Relaxed point defects in FeInB2O6 (R-3)

Each is one defect in a periodic cell, named by the atoms that it adds and removes. Nearby atoms may have rearranged, and its site needn't be the most stable one. Unless it was free, the lattice is the bulk crystal's, which may come from another functional.

One O vacancy (B24Fe12In12O71, net moment 2 μB), relaxed in r2SCAN+U:
119
Lattice="0 2.737 10.0129 -9.4813 -2.737 5.0065 -9.4813 -13.6851 10.0129" pbc="T T T"
In -1.779 -1.537 2.374
O -0.732 -0.102 3.608
O -3.11 -4.261 3.725
O -5.719 -3.22 3.747
O -3.473 -1.441 3.733
Fe -4.125 -2.965 4.925
O -7.488 -5.757 6.123
B -8.873 -5.699 6.138
O -5.166 -1.667 6.13
B -6.547 -1.615 6.14
O -2.364 -0.379 6.081
O -9.511 -4.494 6.19
O -4.733 -4.469 6.154
O -7.297 -2.752 6.182
In -8.833 -8.422 7.436
In -6.492 -4.327 7.424
In -4.118 -0.27 7.402
B -1.751 1.101 8.65
O -10.575 -8.263 8.735
B -11.218 -7.037 8.741
O -7.856 -6.979 8.736
O -10.485 -5.879 8.727
O -8.222 -4.169 8.744
B -8.845 -2.948 8.698
O -5.473 -2.912 8.73
O -8.091 -1.791 8.693
O -3.348 -1.835 8.723
B -8.829 -11.175 8.756
O -8.112 -9.995 8.753
B -6.484 -7.047 8.78
O -5.73 -5.898 8.758
B -4.099 -2.984 8.756
Fe -8.863 -5.692 9.918
Fe -6.452 -1.608 9.936
Fe -11.173 -9.732 9.954
B -12.057 -12.432 10.474
O -11.845 -11.261 11.114
B -13.581 -8.425 11.148
B -8.836 -8.434 11.148
O -9.479 -7.222 11.141
O -11.976 -5.489 11.145
O -7.224 -5.5 11.139
O -9.848 -4.407 11.113
B -11.224 -4.338 11.099
B -6.47 -4.347 11.117
O -7.093 -3.127 11.104
O -4.828 -1.467 11.125
O -9.573 -1.407 11.066
O -7.451 -0.313 11.103
O -2.732 -0.311 11.139
O -14.322 -9.585 11.166
O -9.585 -9.604 11.185
O -12.203 -8.482 11.163
O -7.47 -8.508 11.158
O -5.096 -4.431 11.164
B -4.11 -0.294 11.182
O -4.753 0.896 11.304
In -6.47 -7.047 12.44
In -8.839 -2.993 12.405
In -4.079 -2.99 12.441
In -13.604 -11.142 12.514
In -8.804 -11.08 12.55
In -11.211 -7.048 12.46
O -7.79 -1.608 13.593
O -12.839 -12.758 13.726
O -10.591 -11.018 13.701
O -8.2 -6.93 13.748
O -10.197 -5.636 13.746
O -8.061 -4.564 13.73
O -10.558 -2.848 13.721
B -6.441 -1.657 13.709
O -14.969 -13.852 13.794
B -13.597 -13.908 13.766
O -15.338 -11.006 13.804
B -11.205 -9.784 13.757
O -12.58 -9.724 13.77
O -7.839 -9.711 13.788
O -10.458 -8.634 13.761
O -12.949 -6.946 13.771
B -8.823 -5.706 13.76
O -5.785 -2.874 13.754
Fe -8.837 -0.352 14.834
Fe -11.216 -12.554 14.913
Fe -11.208 -4.323 14.932
Fe -15.961 -12.547 14.954
Fe -13.583 -8.439 14.974
Fe -8.809 -8.409 14.98
Fe -6.476 -4.33 14.968
O -14.321 -12.335 16.12
B -13.568 -11.188 16.15
O -12.191 -11.244 16.122
O -9.442 -9.972 16.104
O -9.59 -4.141 16.139
O -16.668 -14.067 16.166
O -14.162 -9.945 16.232
O -11.951 -8.244 16.213
O -9.828 -7.16 16.193
B -11.201 -7.084 16.168
O -11.828 -5.866 16.151
O -7.101 -5.833 16.16
In -11.131 -9.836 17.409
O -12.589 -12.557 18.613
O -15.223 -11.382 18.641
O -10.485 -11.427 18.625
O -15.331 -13.761 18.745
B -15.946 -12.53 18.736
O -14.861 -8.443 18.804
O -10.212 -8.406 18.829
O -12.796 -7.251 18.779
B -13.515 -8.391 18.913
O -12.734 -9.581 19.164
Fe -13.727 -11.402 19.963
O -11.907 -10.926 20.969
B -18.301 -13.941 21.093
O -16.674 -10.954 21.162
B -15.925 -9.791 21.203
O -14.574 -9.857 21.3
In -15.975 -12.566 22.488
O -17.692 -12.384 23.701
